Relaxed structures from a DFT study of CCCHCHCC adsorbed on Si/Ti-terminated C54-TiSi2(131) (axes a < b < c)

They can include metastable forms and reference structures, such as a clean host or a free molecule. Learned potentials proposed many of the starting structures, and made any amorphous part.

A slab (C6H2Si48Ti24), relaxed in rev-vdW-DF2 with the first 36 atoms held:
80
Lattice="11.2998 0 0 -0.3276 9.7828 0 0 0 25" pbc="T T F"
Ti 2.534 0.134 6.02
Si -0.004 1.211 6
Si 8.731 2.317 6.04
Ti 6.192 3.394 6.02
Si 3.653 4.472 6
Si 1.088 5.578 6.04
Ti 9.849 6.655 6.02
Si 7.311 7.733 6
Si 4.746 8.839 6.04
Si 6.667 0.95 6.575
Si 4.103 2.057 6.615
Ti 1.564 3.134 6.596
Si 10.325 4.211 6.575
Si 7.76 5.317 6.615
Ti 5.221 6.395 6.596
Si 2.682 7.472 6.575
Si 0.117 8.578 6.615
Ti 8.879 9.656 6.596
Si 4.083 0.167 8.302
Si 1.518 1.274 8.342
Ti 10.279 2.351 8.322
Si 7.74 3.428 8.302
Si 5.175 4.535 8.342
Ti 2.636 5.612 8.322
Si 0.098 6.689 8.302
Si 8.832 7.796 8.342
Ti 6.294 8.873 8.322
Si 8.189 1.013 8.918
Ti 5.651 2.09 8.898
Si 3.112 3.168 8.878
Si 0.547 4.274 8.918
Ti 9.308 5.351 8.898
Si 6.769 6.428 8.878
Si 4.204 7.535 8.918
Ti 1.666 8.612 8.898
Si 10.427 9.69 8.878
Si 5.631 0.226 10.626
Si 0.484 2.395 10.594
Si 4.174 5.646 10.617
Si 1.634 6.733 10.616
Ti 10.354 7.832 10.646
Si 7.817 8.908 10.586
Ti 3.037 1.329 10.693
Si 9.231 3.544 10.728
Ti 6.713 4.589 10.674
Si 3.268 8.638 11.145
Si 7.224 2.138 11.182
Si 4.638 3.239 11.192
Si 10.88 5.419 11.216
Si 0.605 9.764 11.234
Ti 9.712 1.044 11.274
Ti 2.085 4.284 11.262
Si 8.258 6.525 11.276
Ti 5.743 7.558 11.253
Si 4.686 1.26 12.825
Si 0.749 7.749 12.83
Ti 7.122 0.251 12.89
Ti 10.755 3.572 12.922
Ti 3.149 6.784 12.89
Si 9.192 8.968 12.933
Si 1.85 2.466 13.006
Si 8.301 4.59 13.004
Si 5.678 5.718 13.012
Si 11.161 1.164 13.429
Ti 2.236 9.75 13.402
Si 8.595 2.199 13.543
Ti 6.05 3.209 13.543
Si 3.672 4.367 13.454
Ti 9.909 6.663 13.538
Si 1.099 5.347 13.607
Si 7.246 7.575 13.557
Si 4.734 8.631 13.557
C 10.712 8.355 14.275
C 4.251 2.653 14.354
C 2.986 1.915 14.517
C 0.177 9.577 14.553
C 2.637 0.945 15.5
C 1.266 9.736 15.478
H 1.393 8.937 16.217
H 3.387 0.776 16.282

A slab (C6H2Si48Ti24), relaxed in rev-vdW-DF2 with the first 36 atoms held:
80
Lattice="11.2998 0 0 -0.3276 9.7828 0 0 0 25" pbc="T T F"
Ti 2.534 0.134 6.02
Si -0.004 1.211 6
Si 8.731 2.317 6.04
Ti 6.192 3.394 6.02
Si 3.653 4.472 6
Si 1.088 5.578 6.04
Ti 9.849 6.655 6.02
Si 7.311 7.733 6
Si 4.746 8.839 6.04
Si 6.667 0.95 6.575
Si 4.103 2.057 6.615
Ti 1.564 3.134 6.596
Si 10.325 4.211 6.575
Si 7.76 5.317 6.615
Ti 5.221 6.395 6.596
Si 2.682 7.472 6.575
Si 0.117 8.578 6.615
Ti 8.879 9.656 6.596
Si 4.083 0.167 8.302
Si 1.518 1.274 8.342
Ti 10.279 2.351 8.322
Si 7.74 3.428 8.302
Si 5.175 4.535 8.342
Ti 2.636 5.612 8.322
Si 0.098 6.689 8.302
Si 8.832 7.796 8.342
Ti 6.294 8.873 8.322
Si 8.189 1.013 8.918
Ti 5.651 2.09 8.898
Si 3.112 3.168 8.878
Si 0.547 4.274 8.918
Ti 9.308 5.351 8.898
Si 6.769 6.428 8.878
Si 4.204 7.535 8.918
Ti 1.666 8.612 8.898
Si 10.427 9.69 8.878
Si 0.502 2.395 10.638
Si 4.2 5.621 10.602
Si 1.654 6.721 10.596
Ti 10.376 7.829 10.63
Si 7.811 8.908 10.573
Si 5.598 0.274 10.706
Ti 3.037 1.339 10.706
Si 9.241 3.536 10.708
Ti 6.715 4.582 10.671
Ti 9.712 1.035 11.239
Si 7.22 2.15 11.191
Ti 2.093 4.281 11.203
Si 10.898 5.41 11.182
Ti 5.742 7.555 11.226
Si 3.232 8.674 11.156
Si 4.618 3.252 11.291
Si 8.268 6.531 11.259
Si 0.609 9.77 11.259
Si 0.758 7.742 12.746
Si 9.204 8.909 12.845
Ti 7.162 0.271 12.899
Ti 10.78 3.603 12.904
Si 5.677 5.684 12.937
Ti 3.165 6.776 12.868
Si 4.654 1.294 13.014
Si 1.925 2.492 13.039
Si 8.335 4.588 12.963
Si 11.027 1.209 13.428
Si 4.852 8.665 13.409
Ti 6.194 3.265 13.467
Si 3.611 4.275 13.5
Ti 9.951 6.645 13.499
Si 7.279 7.551 13.53
Si 8.653 2.211 13.552
Si 1.163 5.333 13.567
Ti 2.208 9.734 13.623
C 10.763 8.325 14.253
C 3.468 8.001 14.562
C -0.036 9.62 14.613
C 2.826 8.702 15.443
C 1.21 0.407 15.556
H 0.963 1.423 15.888
C 2.122 9.705 16.055
H 2.922 0.501 16.859
